Relaxed structures from a DFT study of the aqueous cleavage of the Ge-Ge bond of GeH2(GeH3)-GeH3 (a cluster model of germanium) by HF2⁻ with NH4⁺; 3 further explicit waters, its parts already together

They can include metastable forms and fragments. Learned potentials proposed many of the starting structures.

The reactants' complex (2 F, 3 Ge, 19 H, 1 N and 3 O atoms, singlet), relaxed in B3LYP-D4 in a continuum of water:
28
pbc="F F F"
Ge -2.8 -0.623 0.076
Ge -1.351 1.315 -0.199
Ge -1.207 2.608 1.86
F 2.887 -0.219 -1.12
F 1.765 0.332 -3.06
N 0.963 -2.063 -0.4
O 0.574 -0.897 2.162
O 2.374 0.961 1.226
O -0.402 -1.353 -2.83
H -4.166 -0.189 0.651
H -3.057 -1.327 -1.275
H -2.18 -1.652 1.042
H 0.055 0.873 -0.641
H -1.926 2.213 -1.32
H -2.564 3.276 2.168
H -0.138 3.716 1.76
H -0.846 1.7 3.054
H 2.295 0.101 -2.168
H 0.617 -1.721 0.523
H 0.269 -1.905 -1.157
H 1.811 -1.508 -0.644
H 1.194 -3.059 -0.339
H 1.203 -0.175 1.913
H -0.267 -0.447 2.334
H 3.209 0.994 1.717
H 2.607 0.573 0.347
H -1.215 -0.846 -2.686
H 0.294 -0.68 -2.993

The products' complex (2 F, 3 Ge, 19 H, 1 N and 3 O atoms, singlet), relaxed in B3LYP-D4 in a continuum of water:
28
pbc="F F F"
Ge -0.203 1.124 1.341
Ge -1.585 1.514 -0.624
Ge -0.968 -2.916 1.084
F 0.172 1.5 -1.795
F -3.273 1.553 0.365
N 1.276 -0.952 -1.783
O 2.467 2.451 -0.846
O 3.604 -0.023 -0.48
O -3.96 -0.485 1.957
H -1.071 0.793 2.571
H 0.627 2.386 1.655
H 0.77 -0.043 1.092
H -1.812 2.937 -1.154
H -2.061 0.347 -1.5
H -1.747 -4.24 0.977
H -1.291 -2.234 2.424
H 0.543 -3.2 1.005
H -1.368 -1.987 -0.075
H 0.776 -0.031 -1.866
H 0.716 -1.596 -1.216
H 1.427 -1.362 -2.71
H 2.195 -0.771 -1.316
H 1.59 2.157 -1.2
H 3.29 0.912 -0.583
H 2.261 2.84 0.018
H 4.434 -0.069 -0.977
H -3.125 -0.867 2.263
H -3.688 0.263 1.374

An intermediate (2 F, 3 Ge, 19 H, 1 N and 3 O atoms, singlet), relaxed in B3LYP-D4 in a continuum of water:
28
pbc="F F F"
Ge -2.447 -0.62 -0.176
Ge -1.439 0.717 1.59
Ge 0.07 -2.407 2.396
F -1.712 2.456 0.88
F -0.186 1.689 -2.871
N 0.689 -0.903 -2.443
O 2.38 1.737 0.177
O 2.044 -0.993 0.03
O 0.235 2.913 -0.889
H -2.677 0.259 -1.419
H -1.528 -1.798 -0.538
H -3.797 -1.166 0.325
H -2.217 0.909 2.9
H 0.082 0.818 1.727
H -1.011 -3.578 2.253
H 0.171 -2.521 3.99
H -1.088 -1.258 2.475
H -0.012 2.249 -1.969
H -0.12 -1.533 -2.413
H 1.312 -1.194 -3.203
H 0.358 0.071 -2.615
H 1.198 -0.955 -1.528
H 2.262 0.756 0.192
H 2.504 1.991 1.105
H 2.889 -1.468 -0.013
H 1.523 -1.459 0.743
H 1.029 2.486 -0.452
H -0.514 2.804 -0.253

An intermediate (2 F, 3 Ge, 19 H, 1 N and 3 O atoms, singlet), relaxed in B3LYP-D4 in a continuum of water:
28
pbc="F F F"
Ge -0.693 -1.735 -0.195
Ge 1.001 -1.126 -1.835
Ge -1.507 2.411 2.062
F 1.853 -2.858 -1.838
F 0.198 0.937 -1.788
N -2.412 1.434 -1.519
O 1.129 1.686 0.412
O 2.061 -0.358 1.696
O 3.116 -2.622 0.55
H -1.11 -0.527 0.661
H -1.941 -2.263 -0.935
H -0.158 -2.853 0.72
H 2.3 -0.409 -1.456
H 0.641 -1.134 -3.327
H -1.987 1.472 3.254
H -2.848 2.251 1.2
H -1.928 3.788 2.74
H 1.509 0.848 0.863
H -2.961 0.586 -1.698
H -2.561 1.734 -0.541
H -1.386 1.235 -1.668
H -2.726 2.177 -2.153
H 0.293 1.977 0.99
H 0.756 1.412 -0.502
H 2.415 -1.164 1.237
H 1.341 -0.684 2.258
H 2.92 -3.38 1.121
H 2.688 -2.833 -0.311

An intermediate (2 F, 3 Ge, 19 H, 1 N and 3 O atoms, singlet), relaxed in B3LYP-D4 in a continuum of water:
28
pbc="F F F"
Ge -0.036 -2.363 0.898
Ge 1.821 -0.831 1.238
Ge -2.948 0.076 -0.7
F 1.142 0.137 2.722
F 1.33 -1.025 -2.79
N -0.777 1.913 1.814
O 0.597 2.862 -0.457
O 2.855 -1.928 -0.71
O -0.144 0.828 -2.254
H 0.392 -3.768 1.367
H -1.248 -1.9 1.726
H -0.414 -2.424 -0.59
H 2.013 0.377 0.315
H 3.095 -1.339 1.924
H -4.33 0.791 -1.067
H -3.576 -1.38 -0.525
H -3.034 0.439 0.861
H 0.702 -0.26 -2.56
H -1.603 1.387 1.486
H -0.118 1.262 2.288
H -0.289 2.334 0.986
H -1.076 2.648 2.464
H 1.545 2.776 -0.271
H 0.408 2.16 -1.119
H 2.809 -2.896 -0.673
H 2.32 -1.674 -1.494
H -1.012 0.542 -1.799
H -0.424 1.257 -3.081
